Relaxed structures: I-42d CdSnP2(110) on I-42d CdGeAs2(110)

1 cell of CdSnP2(110) on 1 of CdGeAs2(110), with [1-11] along [1-11]; the film is strained by +0.8% and −2.6% in the plane and +1.1% along its normal. The learned potential PET-MAD placed the film on the substrate, for up to three pairs of terminations. DFT then relaxed up to 6 Å on each side of the interface, with the rest of the substrate held and the rest of the film rigid, and the same atoms of each slab alone.

The interface (22 As, 22 Cd, 11 Ge, 22 P and 11 Sn atoms), relaxed in r2SCAN+rVV10:
88
Lattice="7.0349 0 0 -1.9855 6.7489 0 0 0 60.48" pbc="T T F"
As 2.595 6.119 7.701
As -0.196 2.528 8.12
Ge 6.551 0.163 8.627
Cd 2.204 3.675 8.575
As -0.9 5.865 10.123
Cd 1.619 6.717 10.143
Ge 6.009 3.418 10.232
As 3.709 2.598 10.42
As 0.17 2.644 12.245
Cd 0.008 0.012 12.381
Ge 2.498 3.364 12.38
As 2.589 5.811 12.462
As 3.58 2.434 14.352
Ge 3.517 0 14.473
Cd -0.993 3.374 14.473
As -0.786 6.002 14.593
As 2.732 6.002 16.459
Ge 0 0 16.58
Cd 2.525 3.374 16.58
As 0.062 2.434 16.701
As -0.93 5.809 18.566
Cd 3.517 0 18.687
Ge -0.993 3.374 18.687
As 3.725 2.628 18.808
As 0.207 2.628 20.673
Cd 0 0 20.794
Ge 2.525 3.374 20.794
As 2.587 5.809 20.915
As 3.58 2.434 22.781
Ge 3.517 0 22.901
Cd -0.993 3.374 22.901
As -0.786 6.002 23.022
As 2.742 5.991 24.866
Ge 0 0.008 25.002
Cd 2.533 3.363 25.022
As 0.061 2.442 25.133
As -0.932 5.816 26.982
Cd 3.504 0.013 27.05
Ge -0.989 3.381 27.124
As 3.725 2.631 27.264
As 0.189 2.665 29.135
Cd 0.014 0.036 29.2
Ge 2.518 3.413 29.239
As 2.613 5.83 29.24
P 3.51 2.614 31.196
Sn 3.435 0.091 31.328
Cd 5.929 3.474 31.306
P -0.914 6.024 31.387
Sn 6.946 0.119 33.439
P 0.02 2.624 33.448
Cd 2.438 3.493 33.371
P 2.592 6.054 33.414
Cd 3.427 0.134 35.543
P 3.572 2.691 35.543
Sn 5.951 3.499 35.526
P -0.962 6.003 35.51
Cd 6.945 0.126 37.638
P 0.064 2.686 37.603
Sn 2.436 3.5 37.638
P 2.546 6.003 37.674
P 3.54 2.629 39.715
Sn 3.429 0.126 39.751
Cd 5.955 3.501 39.752
P -0.929 6.062 39.785
P 2.588 6.061 41.828
Sn 6.946 0.125 41.863
P 0.022 2.628 41.899
Cd 2.435 3.501 41.863
P -0.97 6.004 43.94
Cd 3.43 0.127 43.977
P 3.581 2.687 44.01
Sn 5.954 3.5 43.976
Cd 6.945 0.126 46.088
P 0.064 2.686 46.053
Sn 2.436 3.5 46.088
P 2.546 6.003 46.124
Sn 3.406 0.125 48.179
P 3.52 2.638 48.196
Cd 5.937 3.516 48.168
P -0.961 6.077 48.239
P 2.568 6.04 50.245
Sn 6.908 0.161 50.333
P 0.046 2.67 50.336
Cd 2.488 3.475 50.443
Cd 3.144 0.435 52.016
Sn 5.541 3.667 52.01
P -1.151 6.096 52.513
P 3.425 2.823 52.792

The strained slab of I-42d CdSnP2(110) alone (11 Cd, 22 P and 11 Sn atoms), relaxed in r2SCAN+rVV10:
44
Lattice="7.0349 0 0 -1.9855 6.7489 0 0 0 35.84" pbc="T T F"
P 3.375 2.755 6.971
P -1.065 6.222 7.266
Sn 3.148 0.496 7.79
Cd 5.574 3.706 7.768
Cd 2.476 3.449 9.326
Sn 6.91 0.156 9.446
P 2.562 6.027 9.449
P 0.032 2.663 9.535
P -0.996 6.038 11.543
Cd 3.405 0.145 11.615
P 3.568 2.715 11.586
Sn 5.949 3.53 11.605
Cd 6.944 0.134 13.697
P 0.062 2.694 13.662
Sn 2.435 3.507 13.697
P 2.545 6.011 13.733
Sn 3.428 0.134 15.81
P 3.539 2.637 15.774
Cd 5.953 3.509 15.811
P -0.93 6.069 15.844
Sn 6.945 0.133 17.922
Cd 2.434 3.508 17.922
P 2.587 6.068 17.887
P 0.02 2.636 17.958
Cd 3.429 0.135 20.036
Sn 5.952 3.508 20.035
P -0.971 6.011 19.999
P 3.58 2.695 20.069
Cd 6.944 0.134 22.147
P 0.062 2.694 22.112
Sn 2.435 3.507 22.147
P 2.545 6.011 22.183
Sn 3.405 0.133 24.238
Cd 5.936 3.524 24.227
P 3.519 2.646 24.255
P -0.963 6.085 24.297
P 2.567 6.048 26.303
Sn 6.907 0.169 26.392
P 0.044 2.678 26.395
Cd 2.487 3.483 26.502
Cd 3.143 0.443 28.075
Sn 5.54 3.675 28.069
P -1.152 6.104 28.572
P 3.424 2.831 28.851
